Relaxed structures from a DFT study of the aqueous equilibrium [Co(C3H4N2)(H2O)5]²⁺ ⇌ [Co(C3H4N2)(OH)(H2O)4]⁺ + H⁺; ligand, in any protonation state: imidazole

They can include metastable forms and fragments. Learned potentials proposed many of the starting structures.

A dissolved species (3 C, 1 Co, 14 H, 2 N and 5 O atoms, charge +2, quartet), relaxed in B3LYP-D4 in a continuum of water:
25
pbc="F F F"
Co 0.393 -0.554 0.567
C -1.026 2.566 -1.957
C -0.479 2.089 -0.793
N -0.385 0.711 -0.871
C -0.866 0.361 -2.059
N -1.26 1.456 -2.739
H -1.264 3.572 -2.293
H -0.149 2.637 0.086
H -0.939 -0.652 -2.449
O 1.229 -1.84 2.074
O 2.058 0.725 0.952
O -1.228 -1.932 0.238
O 1.546 -1.693 -0.819
O -0.728 0.407 2.13
H -1.664 1.455 -3.675
H 0.935 -1.65 2.98
H 1.081 -2.791 1.949
H 2.674 0.415 1.635
H 1.837 1.639 1.196
H -1.186 -2.751 0.758
H -2.115 -1.57 0.4
H 1.031 -2.231 -1.443
H 2.193 -2.3 -0.425
H -0.213 0.977 2.724
H -1.474 0.953 1.833

A dissolved species (3 C, 1 Co, 12 H, 2 N and 4 O atoms, charge +2, quartet), relaxed in B3LYP-D4 in a continuum of water:
22
pbc="F F F"
Co 0.598 -0.817 0.302
C -1.127 2.447 -1.695
C -0.286 1.368 -1.614
N -0.441 0.773 -0.371
C -1.358 1.482 0.284
N -1.788 2.496 -0.486
H -1.311 3.168 -2.486
H 0.411 0.98 -2.352
H -1.717 1.29 1.293
O 0.376 -2.725 -0.418
O 1.578 -0.708 2.098
O 2.293 -0.539 -0.892
O -1.109 -1.328 1.587
H -2.487 3.186 -0.213
H -0.493 -3.156 -0.363
H 0.733 -2.931 -1.298
H 2.346 -0.116 2.168
H 1.059 -0.582 2.91
H 3.061 -1.096 -0.684
H 2.635 0.369 -0.944
H -1.962 -1.387 1.127
H -1.013 -2.176 2.049

A dissolved species (3 C, 1 Co, 14 H, 2 N and 5 O atoms, charge +2, quartet), relaxed in B3LYP-D4 in a continuum of water:
25
pbc="F F F"
Co -0.385 -0.608 -0.465
C 1.612 2.823 1.064
C 1.427 1.831 0.135
N 0.387 1.017 0.547
C -0.048 1.508 1.703
N 0.669 2.597 2.043
H 2.313 3.651 1.116
H 1.964 1.649 -0.792
H -0.863 1.108 2.303
O -1.174 -2.293 -1.538
O -2.419 -0.049 -0.154
O -0.484 -1.726 1.374
O -0.369 0.394 -2.348
O 1.615 -1.295 -0.878
H 2.192 -1.388 -0.102
H 0.356 -1.816 1.852
H -2.695 -0.004 0.776
H 0.508 0.652 -2.674
H -1.555 -3 -0.992
H -0.836 -2.628 1.298
H -0.791 -0.08 -3.082
H -0.55 -2.737 -2.135
H 0.531 3.155 2.884
H 1.67 -2.145 -1.343
H -3.074 -0.616 -0.591

A dissolved species (3 C, 1 Co, 14 H, 2 N and 5 O atoms, charge +2, quartet), relaxed in B3LYP-D4 in a continuum of water:
25
pbc="F F F"
Co -0.294 -0.242 -0.856
C 1.576 0.929 2.785
C 1.59 0.607 1.451
N 0.302 0.301 1.049
C -0.475 0.437 2.118
N 0.262 0.815 3.181
H 2.365 1.222 3.472
H 2.43 0.572 0.762
H -1.55 0.273 2.155
O 0.929 1.222 -1.834
O -0.875 -0.766 -2.851
O -1.533 -1.79 -0.024
O 1.334 -1.63 -1.054
O -2.066 0.958 -0.906
H -1.072 -2.423 0.55
H 2.065 -1.318 -1.61
H 0.503 1.695 -2.568
H -1.762 -1.151 -2.941
H -2.38 1.288 -0.048
H -0.099 0.984 4.119
H 1.747 -1.919 -0.224
H -2.011 -2.331 -0.673
H 1.311 1.911 -1.267
H -2.015 1.74 -1.479
H -0.279 -1.382 -3.307

A dissolved species (3 C, 1 Co, 12 H, 2 N and 4 O atoms, charge +2, quartet), relaxed in B3LYP-D4 in a continuum of water:
22
pbc="F F F"
Co 0.918 0.132 -0.179
C -3.278 -0.003 0.117
C -2.098 0.455 -0.408
N -1.047 -0.198 0.215
C -1.584 -1.034 1.1
N -2.926 -0.94 1.063
H -4.314 0.247 -0.094
H -1.931 1.201 -1.181
H -1.042 -1.704 1.765
O 1.746 -1.282 1.073
O 3.019 0.493 -0.661
O 0.933 2.107 0.417
O 0.791 -0.142 -2.218
H 2.666 -1.55 0.914
H 0.07 -0.7 -2.555
H 3.157 1.171 -1.342
H 1.779 2.543 0.613
H -3.569 -1.477 1.644
H 3.564 0.777 0.091
H 1.251 -2.1 1.245
H 0.312 2.377 1.115
H 1.583 -0.372 -2.732

A dissolved species (3 C, 1 Co, 14 H, 2 N and 5 O atoms, charge +2, quartet), relaxed in B3LYP-D4 in a continuum of water:
25
pbc="F F F"
Co -0.562 0.134 -0.631
C 2.367 -1.184 2.162
C 1.786 -1.161 0.919
N 0.711 -0.291 0.94
C 0.642 0.202 2.172
N 1.626 -0.316 2.934
H 3.221 -1.727 2.557
H 2.066 -1.705 0.02
H -0.091 0.918 2.537
O -1.782 0.664 -2.311
O -0.761 -1.915 -1.192
O -2.341 -0.012 0.541
O -0.498 2.226 -0.113
O 1.134 0.286 -1.949
H 1.789 -0.097 3.915
H -2.694 0.927 -2.107
H -1.855 -0.005 -3.011
H -1.389 -2.102 -1.909
H 0.065 -2.354 -1.451
H -2.468 0.709 1.179
H -3.171 -0.063 0.041
H 0.392 2.599 -0.005
H -0.951 2.817 -0.735
H 0.924 0.569 -2.854
H 1.841 0.879 -1.649

A dissolved species (3 C, 1 Co, 12 H, 2 N and 4 O atoms, charge +2, quartet), relaxed in B3LYP-D4 in a continuum of water:
22
pbc="F F F"
Co 0.766 0.263 0.684
C -1.595 -1.511 -2.3
C -0.418 -1.316 -1.626
N -0.622 -0.365 -0.638
C -1.899 0.004 -0.714
N -2.51 -0.67 -1.704
H -1.858 -2.158 -3.132
H 0.551 -1.784 -1.781
H -2.394 0.736 -0.081
O -0.274 2.197 0.766
O 0.326 0.244 2.686
O 1.921 -1.478 0.692
O 2.408 1.386 0.181
H 0.185 2.875 1.287
H 2.283 2.256 -0.233
H 0.254 -0.618 3.13
H 1.437 -2.316 0.776
H -0.435 2.608 -0.099
H -0.412 0.785 3.013
H -3.491 -0.571 -1.964
H 3.138 0.954 -0.292
H 2.638 -1.522 1.347

A dissolved species (3 C, 1 Co, 14 H, 2 N and 5 O atoms, charge +2, quartet), relaxed in B3LYP-D4 in a continuum of water:
25
pbc="F F F"
Co 0.353 0.028 -0.784
C -1.839 0.624 2.814
C -1.115 1.068 1.737
N -0.726 -0.02 0.976
C -1.205 -1.101 1.581
N -1.881 -0.748 2.692
H -2.317 1.147 3.638
H -0.851 2.085 1.46
H -1.084 -2.13 1.248
O 1.695 1.47 0.091
O 1.559 -1.623 -0.103
O -0.895 -1.386 -1.78
O -0.781 1.642 -1.593
O 1.476 0.098 -2.613
H -2.344 -1.393 3.331
H 2.095 1.199 0.933
H 2.437 1.749 -0.47
H 2.017 -1.48 0.741
H 2.246 -1.918 -0.723
H -0.695 -1.536 -2.718
H -0.919 -2.268 -1.375
H -0.543 1.908 -2.495
H -0.772 2.459 -1.069
H 2.11 0.829 -2.691
H 1.98 -0.703 -2.829

A dissolved species (3 C, 1 Co, 14 H, 2 N and 5 O atoms, charge +2, quartet), relaxed in B3LYP-D4 in a continuum of water:
25
pbc="F F F"
Co -0.251 -0.126 -0.843
C 0.993 1.326 2.961
C 0.38 1.464 1.741
N 0.461 0.265 1.058
C 1.111 -0.583 1.847
N 1.446 0.025 3.003
H 1.145 2.019 3.783
H -0.109 2.336 1.314
H 1.35 -1.619 1.619
O 1.527 -1.127 -1.467
O -0.981 -0.538 -2.821
O 0.397 1.718 -1.712
O -2.079 0.899 -0.361
O -1.021 -2.018 -0.167
H 1.176 1.644 -2.287
H 1.512 -1.457 -2.38
H -1.617 0.103 -3.178
H -1.656 -1.967 0.565
H -2.742 0.912 -1.07
H 1.949 -0.41 3.774
H 0.609 2.427 -1.083
H -1.391 -1.408 -2.953
H -2.545 0.565 0.422
H -1.452 -2.564 -0.845
H 1.789 -1.886 -0.92

A dissolved species with 12 outer waters (3 C, 1 Co, 38 H, 2 N and 17 O atoms, charge +2, quartet), relaxed in B3LYP-D4 in a continuum of water:
61
pbc="F F F"
Co 0.369 0.232 0.543
C 3.114 3.304 1.736
C 2.759 2.227 0.964
N 1.476 1.835 1.296
C 1.062 2.66 2.25
N 2.025 3.559 2.54
H 4.021 3.9 1.782
H 3.335 1.714 0.199
H 0.093 2.635 2.743
O -0.685 -1.583 -0.08
O -1.454 1.254 0.717
O 0.17 -0.459 2.617
O 0.6 0.788 -1.491
O 2.24 -0.888 0.409
H 2.623 -0.977 1.31
H 1.074 -0.605 2.972
H -1.863 1.204 1.615
H 1.559 0.758 -1.73
H -1.067 -2.023 0.72
H -0.306 -1.32 2.659
H 0.169 0.22 -2.183
H -0.021 -2.22 -0.445
H 1.951 4.299 3.235
H 2.092 -1.793 0.051
H -2.169 1.163 0.044
O -2.58 -1.411 -2.026
H -1.957 -1.563 -1.271
H -3.151 -2.192 -2.074
O -1.197 1.664 -4.885
H -0.503 2.074 -5.424
H -1.202 2.174 -4.035
O 2.884 -0.742 3.098
H 3.354 0.083 3.3
H 3.305 -1.42 3.648
O 1.927 -1.897 -3.42
H 2.177 -2.378 -4.223
H 1.051 -1.474 -3.609
O -1.559 -2.553 2.311
H -2.418 -2.216 2.662
H -1.508 -3.489 2.556
O -0.454 -0.624 -3.569
H -0.718 0.135 -4.145
H -1.285 -0.994 -3.192
O 1.402 -3.049 -1.021
H 1.631 -2.773 -1.945
H 1.511 -4.01 -0.976
O 3.229 0.166 -2.022
H 3.167 -0.207 -1.118
H 2.924 -0.569 -2.598
O -3.253 1.123 -1.326
H -3.178 0.188 -1.639
H -4.196 1.29 -1.179
O -2.157 0.955 3.337
H -2.791 0.206 3.371
H -1.278 0.524 3.359
O -1.231 2.774 -2.37
H -0.483 2.254 -2.007
H -2.019 2.297 -2.031
O -3.827 -1.322 3.259
H -4.573 -1.27 2.64
H -4.213 -1.641 4.091

A dissolved species (3 C, 1 Co, 11 H, 2 N and 4 O atoms, charge +1, quartet), relaxed in B3LYP-D4 in a continuum of water:
21
pbc="F F F"
Co 0.194 -0.577 -0.983
C 0.292 2.301 2.107
C 0.255 1.915 0.792
N 0.256 0.53 0.728
C 0.294 0.091 1.984
N 0.315 1.132 2.837
H 0.305 3.28 2.578
H 0.232 2.531 -0.102
H 0.307 -0.949 2.3
O 1.686 -1.313 -1.933
O 0.37 -2.459 0.279
O -1.747 -1.25 -1.31
O -0.1 1.107 -2.309
H 0.619 -3.203 -0.291
H -0.88 1.655 -2.124
H -1.954 -2.173 -1.09
H 1.986 -0.705 -2.624
H -0.183 0.856 -3.244
H -0.438 -2.75 0.73
H -2.151 -1.079 -2.177
H 0.344 1.06 3.852

A dissolved species (3 C, 1 Co, 13 H, 2 N and 5 O atoms, charge +1, quartet), relaxed in B3LYP-D4 in a continuum of water:
24
pbc="F F F"
Co 0.152 -0.664 0.755
C -0.149 2.284 -2.366
C -0.086 1.912 -1.046
N 0.004 0.535 -0.966
C -0.006 0.082 -2.213
N -0.097 1.11 -3.084
H -0.226 3.255 -2.848
H -0.1 2.539 -0.157
H 0.053 -0.961 -2.516
O 1.52 -1.927 0.159
O -1.467 0.552 1.617
O -1.489 -2.051 0.246
O 1.554 0.829 1.613
O 0.097 -1.631 2.755
H -1.145 -2.814 -0.246
H 2.213 0.428 2.202
H -1.261 1.496 1.703
H 2.23 -1.484 -0.327
H -0.695 -2.181 2.873
H -1.748 0.272 2.503
H -0.122 1.025 -4.098
H 2.074 1.293 0.938
H 0.841 -2.247 2.848
H -2.148 -1.652 -0.345

A dissolved species (3 C, 1 Co, 11 H, 2 N and 4 O atoms, charge +1, quartet), relaxed in B3LYP-D4 in a continuum of water:
21
pbc="F F F"
Co -0.211 0.978 0.407
C 0.469 -3.001 -0.945
C -0.254 -1.837 -0.877
N 0.404 -0.944 -0.051
C 1.505 -1.555 0.372
N 1.574 -2.798 -0.148
H 0.301 -3.934 -1.475
H -1.194 -1.584 -1.361
H 2.256 -1.138 1.04
O 0.904 1.513 1.884
O -1.142 3.025 0.734
O 0.099 1.707 -1.53
O -2.232 0.453 0.529
H 2.321 -3.469 0.024
H 1.477 0.791 2.179
H -1.495 3.472 -0.052
H -0.48 3.636 1.094
H 0.102 2.669 -1.666
H 0.872 1.364 -2.008
H -2.455 -0.426 0.875
H -2.821 1.081 0.977

A dissolved species (3 C, 1 Co, 13 H, 2 N and 5 O atoms, charge +1, quartet), relaxed in B3LYP-D4 in a continuum of water:
24
pbc="F F F"
Co 0.428 -0.197 -0.619
C -1.925 1.234 2.564
C -1.508 1.276 1.246
N -0.561 0.288 1.076
C -0.452 -0.3 2.293
N -1.25 0.23 3.224
H -2.662 1.862 3.066
H -1.811 1.93 0.43
H 0.231 -1.131 2.479
O 2.36 -0.288 0.359
O 0.317 -2.341 -0.325
O 0.854 1.869 -1.117
O 1.394 -0.774 -2.452
O -1.312 -0.031 -1.9
H 2.65 -1.195 0.551
H 2.369 0.166 1.217
H -0.206 -2.607 0.448
H -0.061 -2.834 -1.071
H 0.28 2.228 -1.814
H 0.745 2.473 -0.364
H 1.484 -0.068 -3.111
H 2.285 -1.146 -2.351
H -1.523 -0.832 -2.407
H -2.127 0.189 -1.421

A dissolved species (3 C, 1 Co, 11 H, 2 N and 4 O atoms, charge +1, quartet), relaxed in B3LYP-D4 in a continuum of water:
21
pbc="F F F"
Co 0.338 -0.736 0.227
C -1.487 2.865 -0.818
C -0.957 1.643 -1.178
N -0.514 1.027 -0.024
C -0.799 1.909 0.974
N -1.382 3.028 0.548
H -1.935 3.628 -1.456
H -0.869 1.17 -2.154
H -0.561 1.701 2.018
O 0.971 -0.757 -1.897
O -0.055 -0.989 2.291
O -0.644 -2.457 -0.333
O 2.337 -1.093 0.596
H 2.992 -0.789 -0.055
H 1.63 -1.439 -2.102
H -0.831 -2.592 -1.277
H 0.118 -1.877 2.645
H -0.956 -0.766 2.577
H 1.369 0.076 -2.197
H 2.685 -0.852 1.471
H -1.453 -2.701 0.145

A dissolved species (3 C, 1 Co, 13 H, 2 N and 5 O atoms, charge +1, quartet), relaxed in B3LYP-D4 in a continuum of water:
24
pbc="F F F"
Co -0.692 -0.317 0.043
C 2.979 1.731 -0.168
C 1.673 1.533 -0.576
N 1.156 0.492 0.168
C 2.17 0.114 0.984
N 3.289 0.826 0.824
H 3.703 2.464 -0.528
H 1.082 2.05 -1.331
H 2.066 -0.702 1.702
O -1.67 1.616 -0.033
O -0.885 -0.387 2.204
O -0.062 -2.386 0.206
O -0.757 -0.328 -2.123
O -2.671 -1.141 -0.062
H -2.003 1.854 -0.913
H -1.088 2.349 0.224
H -1.783 -0.576 2.523
H -0.621 0.43 2.656
H 0.1 -2.812 -0.652
H 0.764 -2.5 0.704
H 0.066 -0.025 -2.54
H -0.942 -1.193 -2.523
H -2.722 -2.097 0.101
H -3.151 -0.994 -0.893

A dissolved species (3 C, 1 Co, 13 H, 2 N and 5 O atoms, charge +1, quartet), relaxed in B3LYP-D4 in a continuum of water:
24
pbc="F F F"
Co 0.638 0.901 -0.002
C -1.778 -2.528 -0.871
C -1.212 -1.319 -1.188
N -0.482 -0.862 -0.106
C -0.604 -1.778 0.848
N -1.379 -2.796 0.421
H -2.413 -3.207 -1.434
H -1.279 -0.753 -2.114
H -0.156 -1.738 1.838
O 1.55 2.628 0.061
O 1.426 0.499 -2.029
O 2.343 -0.217 0.856
O -0.087 1.112 2.098
O -1.089 1.905 -1.003
H -1.624 -3.621 0.966
H 2.014 2.772 0.898
H 0.736 0.492 -2.712
H 2.041 1.198 -2.302
H 2.185 -0.495 1.773
H 3.147 0.325 0.896
H -1.042 0.977 2.204
H 0.076 2.012 2.421
H -1.051 2.862 -0.849
H -1.959 1.631 -0.671

A dissolved species (3 C, 1 Co, 11 H, 2 N and 4 O atoms, charge +1, quartet), relaxed in B3LYP-D4 in a continuum of water:
21
pbc="F F F"
Co -0.142 -0.931 0.688
C 0.568 2.833 -1.148
C 1.011 1.65 -0.615
N -0.079 0.913 -0.184
C -1.161 1.642 -0.452
N -0.805 2.804 -1.031
H 1.094 3.675 -1.59
H 2.03 1.287 -0.516
H -2.19 1.363 -0.241
O 2.128 -0.89 0.879
O 0.251 -2.382 -0.758
O -0.231 -1.277 2.559
O -2.274 -1.205 0.457
H 2.614 -0.903 0.039
H -0.372 -3.122 -0.839
H -2.61 -1.977 0.94
H 0.62 -1.253 3.019
H 2.444 -1.673 1.358
H -1.448 3.534 -1.332
H 1.141 -2.771 -0.781
H -2.591 -1.317 -0.453

A dissolved species (3 C, 1 Co, 9 H, 2 N and 3 O atoms, charge +1, quartet), relaxed in B3LYP-D4 in a continuum of water:
18
pbc="F F F"
Co 0.245 1.261 0.628
C -0.691 -1.774 -2.114
C -0.942 -0.585 -1.48
N 0.078 -0.337 -0.576
C 0.929 -1.357 -0.664
N 0.492 -2.239 -1.582
H -1.236 -2.32 -2.879
H -1.775 0.102 -1.607
H 1.845 -1.48 -0.09
O 1.439 0.52 2.163
O 1.076 2.898 0.222
O -1.696 1.526 1.285
H 0.964 -3.106 -1.835
H 1.253 -0.39 2.449
H 1.469 1.049 2.978
H 0.592 3.457 -0.404
H -2.22 0.718 1.417
H -1.823 2.057 2.089

A dissolved species (3 C, 1 Co, 13 H, 2 N and 5 O atoms, charge +1, quartet), relaxed in B3LYP-D4 in a continuum of water:
24
pbc="F F F"
Co -0.477 -0.735 -0.493
C 2.014 2.324 1.233
C 1.511 1.047 1.193
N 0.637 0.936 0.128
C 0.611 2.123 -0.465
N 1.431 2.984 0.174
H 2.719 2.81 1.902
H 1.719 0.211 1.857
H 0.023 2.389 -1.341
O -0.074 -0.739 -2.404
O -1.816 -2.491 -0.808
O 1.242 -2.049 0.018
O -1.122 -1.104 1.583
O -2.339 0.41 -0.708
H -2.014 -0.772 1.773
H -1.579 -2.973 -1.616
H 0.874 -0.64 -2.571
H 1.023 -2.992 -0.052
H -2.217 1.218 -1.232
H -3.021 -0.094 -1.179
H 1.588 3.956 -0.087
H -0.559 -0.726 2.278
H 1.595 -1.944 0.917
H -1.769 -3.151 -0.098

A dissolved species (3 C, 1 Co, 13 H, 2 N and 5 O atoms, charge +1, quartet), relaxed in B3LYP-D4 in a continuum of water:
24
pbc="F F F"
Co -0.253 1.075 0.092
C -0.287 -1.967 0.808
C 0.076 -3.191 0.307
N 0.662 -2.933 -0.913
C 0.643 -1.601 -1.122
N 0.072 -0.982 -0.094
H -0.779 -1.73 1.749
H -0.026 -4.2 0.7
H 1.044 -1.126 -2.014
O -0.496 2.989 0.394
O 1.801 1.363 -0.734
O -2.328 0.67 0.754
O 0.343 0.855 2.233
O -0.952 1.163 -2.006
H 1.047 -3.626 -1.553
H -0.186 3.525 -0.35
H 2.468 0.785 -0.33
H 2.117 2.265 -0.566
H -2.373 0.129 1.559
H -2.775 1.5 0.987
H 0.606 1.716 2.593
H 1.11 0.277 2.377
H -0.239 1.001 -2.644
H -1.293 2.043 -2.23

A dissolved species (3 C, 1 Co, 13 H, 2 N and 5 O atoms, charge +1, quartet), relaxed in B3LYP-D4 in a continuum of water:
24
pbc="F F F"
Co -0.253 1.07 0.099
C -0.283 -1.977 0.796
C 0.083 -3.197 0.288
N 0.676 -2.93 -0.927
C 0.658 -1.596 -1.126
N 0.082 -0.986 -0.097
H -0.783 -1.747 1.734
H -0.021 -4.209 0.672
H 1.064 -1.115 -2.013
O -0.482 2.981 0.426
O 1.786 1.373 -0.756
O -2.318 0.645 0.77
O 0.363 0.834 2.236
O -0.965 1.166 -1.992
H 1.063 -3.618 -1.57
H -0.171 3.524 -0.312
H 2.468 0.807 -0.36
H 2.09 2.28 -0.595
H -2.354 0.135 1.595
H -2.792 1.469 0.965
H 0.636 1.692 2.597
H 1.126 0.25 2.371
H -0.231 1.157 -2.627
H -1.442 1.991 -2.174

A dissolved species with 12 outer waters (3 C, 1 Co, 37 H, 2 N and 17 O atoms, charge +1, quartet), relaxed in B3LYP-D4 in a continuum of water:
60
pbc="F F F"
Co -0.068 -0.036 0.598
C 0.234 -3.002 1.546
C 0.7 -4.221 1.121
N 1.08 -4.044 -0.192
C 0.846 -2.759 -0.523
N 0.331 -2.095 0.508
H -0.157 -2.718 2.519
H 0.79 -5.18 1.624
H 1.052 -2.345 -1.507
O -0.362 1.957 0.636
O 2.012 0.256 -0.229
O -1.873 -0.496 1.691
O 0.906 0.005 2.616
O -1.022 -0.192 -1.394
H 1.47 -4.768 -0.819
H -0.057 2.363 -0.194
H 2.544 -0.4 0.27
H 2.383 1.131 0.061
H -2.16 0.175 2.358
H -2.625 -0.624 1.073
H 1.102 0.947 2.812
H 1.776 -0.427 2.483
H -0.526 -0.634 -2.129
H -1.331 0.657 -1.79
O 1.174 2.752 2.526
H 0.5 2.539 1.784
H 0.814 3.489 3.039
O 2.058 0.964 -2.91
H 1.494 1.752 -2.736
H 2.184 0.594 -2.007
O 0.412 -1.112 -3.53
H 1.028 -0.338 -3.451
H -0.077 -0.968 -4.354
O 0.396 3.029 -2.039
H 0.524 3.966 -2.247
H -0.534 2.821 -2.293
O -2.621 2.987 1.292
H -2.527 3.95 1.328
H -1.708 2.618 1.002
O -4.122 1.961 -0.769
H -3.655 2.355 0.009
H -4.062 0.99 -0.632
O 2.144 -6.008 -1.966
H 1.537 -6.748 -2.124
H 2.959 -6.428 -1.648
O -2.103 2.088 -2.545
H -2.438 1.936 -3.441
H -2.902 2.117 -1.948
O -2.657 1.417 3.494
H -2.677 2.12 2.796
H -1.916 1.657 4.072
O 3.22 -1.355 1.725
H 4.131 -1.239 2.036
H 3.061 -2.312 1.751
O -3.539 -0.781 -0.483
H -2.678 -0.768 -0.966
H -4.002 -1.583 -0.767
O 3.065 2.641 0.576
H 2.504 2.813 1.371
H 3.966 2.532 0.916
